Relaxed crystal structures

Mg3NiGa3 (C2/m), relaxed in r2SCAN:
{"group": "C2/m", "cell": {"a": 9.643, "b": 4.033, "c": 13.493, "beta": 108.63}, "sites": [["Mg", "4i", 0.0236, 0, 0.3844], ["Mg", "4i", 0.1029, 0, 0.9175], ["Mg", "4i", 0.2457, 0, 0.2396], ["Ni", "4i", 0.2611, 0, 0.6072], ["Ga", "4i", 0.353, 0, 0.4601], ["Ga", "4i", 0.3853, 0, 0.9215], ["Ga", "4i", 0.4664, 0, 0.7607]]}

MgGaAl2 (P4/mmm), relaxed in r2SCAN:
{"group": "P4/mmm", "cell": {"a": 4.061, "c": 4.165}, "sites": [["Mg", "1a", 0, 0, 0], ["Ga", "1c", 0.5, 0.5, 0], ["Al", "2e", 0, 0.5, 0.5]]}

Mg2GaB (P-3m1), relaxed in r2SCAN:
{"group": "P-3m1", "cell": {"a": 3.135, "c": 14.812}, "sites": [["B", "2d", "1/3", "2/3", 0.0003], ["Mg", "2c", 0, 0, 0.1111], ["Ga", "2d", "1/3", "2/3", 0.2642], ["Mg", "2d", "1/3", "2/3", 0.5862]]}

MgBeGa (Pnma), relaxed in r2SCAN:
{"group": "Pnma", "cell": {"a": 6.332, "b": 3.943, "c": 7.154}, "sites": [["Mg", "4c", -0.0149, 0.25, 0.687], ["Be", "4c", 0.2163, 0.25, 0.1163], ["Ga", "4c", 0.8242, 0.25, 0.0642]]}

Mg4BeGa4 (C2/m), relaxed in r2SCAN:
{"group": "C2/m", "cell": {"a": 9.63, "b": 3.819, "c": 18.12, "beta": 102.77}, "sites": [["Mg", "4i", 0.4779, 0, 0.0918], ["Mg", "4i", 0.2284, 0, 0.197], ["Mg", "4i", 0.5679, 0, 0.3199], ["Mg", "4i", 0.3312, 0, 0.4405], ["Be", "4i", 0.7681, 0, 0.0929], ["Ga", "4i", 0.158, 0, 0.0254], ["Ga", "4i", 0.9465, 0, 0.2037], ["Ga", "4i", 0.8484, 0, 0.3227], ["Ga", "4i", 0.0517, 0, 0.4409]]}

Mg3BeGa5 (P-62m), relaxed in r2SCAN:
{"group": "P-62m", "cell": {"a": 6.81, "c": 3.802}, "sites": [["Mg", "3g", 0.6123, 0, 0.5], ["Ga", "3f", 0.2417, 0, 0], ["Ga", "2c", "1/3", "2/3", 0], ["Be", "1b", 0, 0, 0.5]]}

Mg3BeGa5 (P321), relaxed in r2SCAN:
{"group": "P321", "cell": {"a": 7.228, "c": 6.853}, "sites": [["Mg", "3e", 0.6565, 0, 0], ["Mg", "3f", 0.6719, 0, 0.5], ["Be", "2d", "1/3", "2/3", 0.194], ["Ga", "2d", "1/3", "2/3", 0.8116], ["Ga", "2c", 0, 0, 0.1963], ["Ga", "6g", 0.3357, 0.9862, 0.2954]]}

Mg3BeGa5 (Pnma), relaxed in r2SCAN:
{"group": "Pnma", "cell": {"a": 6.835, "b": 12.315, "c": 7.474}, "sites": [["Mg", "4c", -0.0439, 0.25, 0.6768], ["Mg", "8d", 0.0898, 0.6064, 0.6711], ["Ga", "4c", 0.0732, 0.25, 0.073], ["Ga", "8d", 0.2327, 0.5974, 0.0504], ["Be", "4c", 0.6945, 0.25, 0.1239], ["Ga", "8d", 0.8444, 0.579, 0.1207]]}
